Relaxed crystal structures

Ca4Al2Si2O11 (R-3c), relaxed in r2SCAN:
{"group": "R-3c", "cell": {"a": 5.237, "c": 51.674}, "sites": [["Ca", "6a", 0, 0, 0.25], ["Ca", "6b", 0, 0, 0], ["Ca", "12c", 0, 0, 0.1199], ["Al", "12c", 0, 0, 0.0632], ["Si", "12c", 0, 0, 0.1934], ["O", "12c", 0, 0, 0.1629], ["O", "18e", 0.4549, 0, 0.25], ["O", "36f", 0.0026, 0.4723, 0.3728]]}

Ca4Al2Si2O11 (Cc), relaxed in r2SCAN:
{"group": "Cc", "cell": {"a": 9.07, "b": 5.246, "c": 17.469, "beta": 99.91}, "sites": [["Ca", "4a", 0, 0.2244, 0], ["Ca", "4a", 0.0879, 0.2556, 0.3605], ["Ca", "4a", 0.2141, 0.2474, 0.7499], ["Ca", "4a", 0.3497, 0.2494, 0.1395], ["Al", "4a", 0.0322, 0.2506, 0.1896], ["Al", "4a", 0.4047, 0.2554, 0.3106], ["Si", "4a", 0.1676, 0.2517, 0.5805], ["Si", "4a", 0.2789, 0.243, 0.9197], ["O", "4a", 0.0913, 0.0199, 0.6243], ["O", "4a", 0.1041, 0.2142, 0.874], ["O", "4a", 0.1085, 0.2307, 0.4899], ["O", "4a", 0.115, 0.4891, 0.1212], ["O", "4a", 0.2158, 0.211, 0.2544], ["O", "4a", 0.2779, 0.2611, 0.0101], ["O", "4a", 0.3396, 0.4962, 0.3837], ["O", "4a", 0.3488, 0.2269, 0.6097], ["O", "4a", 0.3678, 0.0041, 0.8878], ["O", "4a", 0.4409, 0.4751, 0.7475], ["O", "4a", 0.4827, 0.0214, 0.2482]]}
